Relaxed structures from a DFT study of amorphous Hf2Si; melt-quenched

They can include metastable forms, forms that only their symmetry keeps from distorting, and reference structures, such as a clean host or a free molecule. Many lattices were held, and may come from another functional. Learned potentials proposed many of the starting structures, and made any amorphous part.

A cell of the glass (94 Hf and 47 Si atoms), relaxed in PBEsol with its volume free:
141
Lattice="13.8565 0 0 0 13.8565 0 0 0 13.8565" pbc="T T T"
Hf 1.703 2.443 0.006
Hf 4.493 7.567 0.107
Si 11.975 8.768 0.211
Hf 2.7 10.818 0.213
Hf 5.974 10.44 0.439
Hf 12.228 5.964 0.49
Si 7.239 8.01 0.518
Hf 4.242 4.227 0.746
Si 4.494 12.616 0.713
Hf 0.901 7.988 0.894
Hf 8.946 12.392 1.008
Si 1.475 4.836 1.287
Hf 12.037 11.164 1.53
Si 0.703 12.079 1.497
Hf 6.969 3.269 1.629
Hf 9.931 3.588 1.614
Hf 9.265 9.431 1.833
Hf 11.458 0.961 1.932
Hf 13.009 3.498 1.998
Si 5.985 5.956 1.971
Si 3.652 9.116 2.025
Hf 8.785 6.411 2.088
Hf 6.362 13.753 2.095
Hf 2.735 13.756 2.229
Si 8.727 1.143 2.312
Si 0.406 1.205 2.318
Si 4.685 2.038 2.476
Hf 3.184 6.487 2.701
Si 7.208 11.19 2.723
Si 0.028 5.929 2.847
Hf 12.161 8.249 2.827
Hf 1.355 10.164 2.968
Hf 6.084 8.502 3.056
Hf 2.23 3.083 3.211
Si 10.878 12.719 3.164
Hf 4.444 11.392 3.251
Hf 11.176 5.432 3.572
Si 8.31 4.383 3.939
Hf 13.465 12.748 3.878
Hf 5.138 4.226 4.07
Hf 7.055 1.804 4.339
Hf 10.205 2.492 4.264
Si 9.876 7.94 4.35
Hf 10.662 10.545 4.437
Hf 8.714 13.166 4.354
Si 1.621 0.672 4.509
Hf 13.181 2.029 4.595
Hf 0.84 7.677 4.592
Si 6.241 12.856 4.643
Hf 4.241 0.616 4.729
Hf 3.45 8.989 4.733
Si 13.232 10.031 4.783
Si 4.782 6.723 5.044
Hf 7.507 6.708 5.029
Hf 7.615 10.341 5.181
Hf 13.356 4.789 5.396
Hf 2.525 5.329 5.389
Hf 2.128 11.853 5.366
Hf 11.235 13.761 5.703
Hf 12.151 7.805 6.111
Si 5.305 2.631 6.215
Si 8.971 1.268 6.262
Hf 2.519 2.594 6.326
Hf 10.108 5.606 6.325
Hf 7.779 3.707 6.636
Si 9.575 11.63 6.626
Hf 4.977 11.687 6.568
Hf 0.246 0.222 6.741
Hf 5.815 8.631 6.666
Hf 11.287 2.712 6.978
Si 0.599 6.575 7.05
Hf 9.593 8.961 7.032
Hf 0.693 9.352 7.078
Si 3.258 9.93 7.148
Hf 12.456 11.413 7.057
Si 3.261 0.071 7.248
Hf 6.664 0.413 7.199
Hf 5.036 5.137 7.269
Si 0.07 2.915 7.466
Hf 3.1 7.374 7.517
Hf 7.906 6.725 8.141
Si 11.791 0.105 8.339
Hf 7.418 10.589 8.28
Hf 12.575 5.138 8.383
Hf 2.145 11.866 8.515
Hf 2.089 4.636 8.569
Si 11.904 9.216 8.552
Si 10.641 7.003 8.676
Hf 4.604 2.302 8.767
Hf 9.451 1.077 8.948
Hf 9.649 4.354 8.954
Si 5.498 7.287 8.957
Si 7.346 2.688 9.116
Si 13.809 13.039 9.107
Hf 4.964 12.888 9.248
Hf 1.679 1.454 9.259
Si 2.102 9.22 9.3
Hf 10.322 11.538 9.313
Si 7.733 12.989 9.367
Hf 4.693 9.868 9.487
Hf 0.497 7.175 9.678
Hf 12.156 2.565 9.849
Hf 13.62 10.563 10.03
Hf 6.253 4.857 10.168
Hf 9.248 8.904 10.344
Hf 3.494 7.034 10.54
Si 8.599 6.147 10.883
Hf 6.438 0.991 10.983
Si 3.643 0.779 11.07
Hf 11.415 5.601 11.134
Hf 12.145 13.42 11.088
Hf 0.375 4.252 11.185
Hf 6.823 11.14 11.186
Hf 12.102 8.481 11.299
Hf 1.382 12.774 11.299
Hf 3.525 3.424 11.424
Si 10.313 1.384 11.496
Hf 8.744 3.395 11.491
Hf 6.582 7.902 11.549
Si 0.209 1.572 11.645
Hf 9.047 12.971 11.708
Hf 1.742 8.996 11.896
Hf 4.262 12.191 11.925
Si 4.464 9.518 12.167
Si 4.875 5.595 12.296
Si 13.809 6.783 12.314
Hf 10.782 10.741 12.546
Si 6.221 3.22 12.641
Hf 2.271 5.824 12.896
Hf 11.898 2.849 13.02
Si 8.308 9.918 13.04
Hf 9.682 7.617 13.107
Hf 13.668 10.775 13.066
Si 6.631 13.106 13.213
Si 10.011 4.957 13.279
Hf 7.314 5.506 13.399
Si 11.025 13.385 13.535
Si 2.541 13.653 13.45
Hf 8.379 1.324 13.579
Hf 4.738 1.322 13.664
Hf 13.655 0.042 13.821

A cell of the glass (94 Hf and 47 Si atoms), relaxed in PBEsol with its volume free:
141
Lattice="13.8324 0 0 0 13.8324 0 0 0 13.8324" pbc="T T T"
Hf 5.237 11.549 0.04
Hf 13.508 6.477 0.105
Hf 13.239 9.731 0.121
Si 4.284 0.322 0.156
Hf 12.807 3.465 0.189
Si 4.633 6.992 0.201
Hf 11.185 12.359 0.303
Si 12.706 0.773 0.473
Si 8.676 6.614 0.476
Si 4.596 4.526 0.743
Si 11.079 5.703 1.002
Hf 9.415 9.205 1.316
Si 8.863 13.495 1.328
Hf 6.258 2.519 1.514
Si 1.798 10.17 1.514
Hf 8.918 4.063 1.644
Si 6.94 10.266 1.623
Hf 4.302 9.136 1.707
Hf 0.041 12.42 1.667
Hf 2.894 2.776 1.861
Si 0.834 4.778 2.031
Hf 6.264 13.288 2.093
Si 11.063 2.608 2.157
Hf 6.464 6.049 2.177
Hf 3.272 12.48 2.26
Si 1.581 0.564 2.361
Hf 3.335 6.11 2.549
Hf 1.004 7.682 2.523
Hf 11.974 8.094 2.626
Hf 11.166 0.029 2.735
Hf 13.643 2.297 2.918
Si 13.726 10.148 2.99
Hf 9.506 6.577 3.142
Hf 12.193 4.985 3.233
Hf 8.671 11.605 3.181
Si 4.591 1.169 3.309
Hf 8.355 1.315 3.323
Hf 7.126 8.44 3.556
Hf 5.489 10.922 3.764
Hf 4.818 3.899 3.956
Si 9.656 9.128 3.994
Hf 2.521 10.239 4.139
Hf 11.482 11.162 4.129
Hf 0.527 12.831 4.445
Hf 7.944 4.173 4.478
Hf 4.476 8.164 4.638
Hf 1.515 4.534 4.714
Si 6.922 13.03 4.68
Hf 2.395 1.613 4.755
Hf 10.839 2.544 4.819
Si 13.427 6.782 4.778
Si 6.02 6.081 4.978
Si 1.906 7.472 5.079
Hf 3.783 12.899 5.249
Si 11.796 13.791 5.237
Si 10.393 5.248 5.396
Hf 13.775 9.431 5.529
Hf 5.908 1.583 5.73
Hf 11.198 7.936 5.832
Hf 13.503 1.897 5.921
Hf 7.642 10.159 5.874
Si 8.601 1.888 5.963
Hf 8.401 6.843 6.039
Hf 9.305 13.065 6.007
Si 3.793 3.356 6.343
Si 4.808 10.443 6.361
Si 1.616 11.345 6.436
Hf 12.744 4.635 6.452
Hf 3.617 5.98 6.586
Si 10.2 10.593 6.733
Hf 12.529 11.882 6.821
Hf 6.404 4.44 7.075
Si 3.549 0.985 7.243
Hf 2.814 8.879 7.153
Hf 6.128 12.681 7.187
Hf 5.885 7.858 7.305
Hf 0.337 7.205 7.424
Hf 1.119 13.743 7.446
Hf 9.353 3.904 7.548
Hf 11.111 0.928 7.687
Hf 1.404 3.149 7.842
Hf 7.563 1.502 8.332
Hf 8.939 8.661 8.33
Hf 11.965 9.384 8.348
Si 8.06 11.235 8.273
Hf 3.427 12.178 8.337
Hf 11.028 6.346 8.396
Si 8.019 6.162 8.623
Hf 0.778 10.421 8.859
Hf 4.616 3.152 9.03
Si 4.988 5.909 9.001
Si 5.159 0.412 9.057
Hf 11.887 3.2 9.101
Si 13.45 5.281 9.113
Hf 5.585 10.314 9.081
Hf 2.255 5.497 9.235
Hf 10.229 12.442 9.157
Si 12.865 12.787 9.195
Si 13.781 1.312 9.372
Hf 2.648 1.213 9.831
Hf 2.985 8.129 10.014
Si 9.79 4.535 10.104
Hf 7.365 12.876 10.298
Hf 7.089 4.258 10.35
Hf 6.372 7.839 10.403
Si 10.9 8.222 10.407
Hf 13.552 7.898 10.462
Si 3.073 10.819 10.535
Hf 9.247 1.778 10.689
Hf 1.232 12.8 10.698
Si 6.407 1.625 10.771
Hf 8.948 10.101 10.824
Si 2.869 3.548 11.027
Hf 0.251 3.345 11.14
Hf 12.192 10.927 11.116
Hf 8.82 6.829 11.242
Hf 12.149 0.426 11.417
Hf 11.992 5.581 11.395
Hf 4.452 12.986 11.4
Hf 4.221 5.83 11.603
Si 1.002 9.956 11.593
Si 6.464 10.65 11.615
Si 1.315 6.19 11.654
Si 11.463 2.934 11.753
Si 9.71 13.069 11.764
Hf 4.374 9.202 12.263
Hf 4.756 2.686 12.617
Hf 9.636 4.543 12.73
Si 7.651 2.85 12.867
Si 13.626 12.529 12.922
Si 10.496 10.228 12.988
Hf 6.962 0.333 13.116
Hf 6.698 5.335 13.104
Hf 10.982 7.729 13.056
Hf 2.387 11.602 13.26
Hf 1.557 0.977 13.398
Hf 2.09 8.092 13.437
Hf 6.977 8.512 13.406
Hf 2.028 4.417 13.459
Hf 8.236 11.565 13.524
Hf 10.034 1.513 13.672
